Relaxed structures: Fm-3m Pt(110) on Fm-3m HgF2(110)

2 cells of Pt(110) on 1 of HgF2(110), with [001] along [1-10]; the film is strained by −0.5% and −0.5% in the plane and +1.0% along its normal. The learned potential PET-MAD placed the film on the substrate, for up to three pairs of terminations. DFT then relaxed up to 6 Å on each side of the interface, with the rest of the substrate held and the rest of the film rigid, and the same atoms of each slab alone.

The interface (F24Hg12Pt18), relaxed in r2SCAN+rVV10:
54
Lattice="3.9174 0 0 0 5.54 0 0 0 48" pbc="T T F"
F 0.389 1.44 6.661
F 3.524 4.096 6.669
Hg 1.958 2.766 6.78
Hg 3.913 5.534 8.716
F 2.149 1.333 8.788
F 1.766 4.19 8.794
F 0.07 1.396 10.745
Hg 1.96 2.77 10.749
F 3.846 4.145 10.747
Hg 0 0 12.699
F 1.959 1.385 12.699
F 1.959 4.155 12.699
F 0 1.385 14.657
Hg 1.959 2.77 14.657
F 0 4.155 14.657
Hg 0 0 16.616
F 1.959 1.385 16.616
F 1.959 4.155 16.616
F 0 1.385 18.575
Hg 1.959 2.77 18.575
F 0 4.155 18.575
Hg 0 0 20.533
F 1.959 1.385 20.533
F 1.959 4.155 20.533
F 0 1.385 22.492
Hg 1.959 2.77 22.492
F 0 4.155 22.492
Hg 3.914 0.002 24.44
F 1.954 1.383 24.454
F 1.954 4.162 24.453
Hg 1.943 2.775 26.349
F 3.907 1.366 26.439
F 3.907 4.184 26.44
Hg 3.813 0.007 28.382
F 2.011 1.508 28.36
F 2.011 4.046 28.36
Pt 1.204 1.421 30.353
Pt 1.204 4.138 30.353
Pt 3.166 0.01 31.632
Pt 3.151 2.78 31.632
Pt 1.205 1.396 33.032
Pt 1.205 4.166 33.032
Pt 3.166 0.011 34.432
Pt 3.16 2.781 34.437
Pt 1.206 1.397 35.82
Pt 1.206 4.167 35.82
Pt 3.165 0.011 37.195
Pt 3.165 2.781 37.195
Pt 1.207 1.396 38.593
Pt 1.207 4.166 38.593
Pt 3.169 0.009 40.093
Pt 3.169 2.779 40.093
Pt 1.212 1.393 41.289
Pt 1.212 4.163 41.289

The strained slab of Fm-3m Pt(110) alone (Pt18), relaxed in r2SCAN+rVV10:
18
Lattice="3.9174 0 0 0 5.54 0 0 0 24" pbc="T T F"
Pt 1.163 1.4 6.562
Pt 1.163 4.17 6.562
Pt 3.12 0.015 7.76
Pt 3.12 2.785 7.76
Pt 1.16 1.4 9.251
Pt 1.16 4.17 9.251
Pt 3.118 0.015 10.616
Pt 3.118 2.785 10.616
Pt 1.159 1.401 12.009
Pt 1.159 4.171 12.009
Pt 3.118 0.015 13.383
Pt 3.118 2.785 13.383
Pt 1.16 1.4 14.782
Pt 1.16 4.17 14.782
Pt 3.122 0.013 16.282
Pt 3.122 2.783 16.282
Pt 1.165 1.397 17.478
Pt 1.165 4.167 17.478
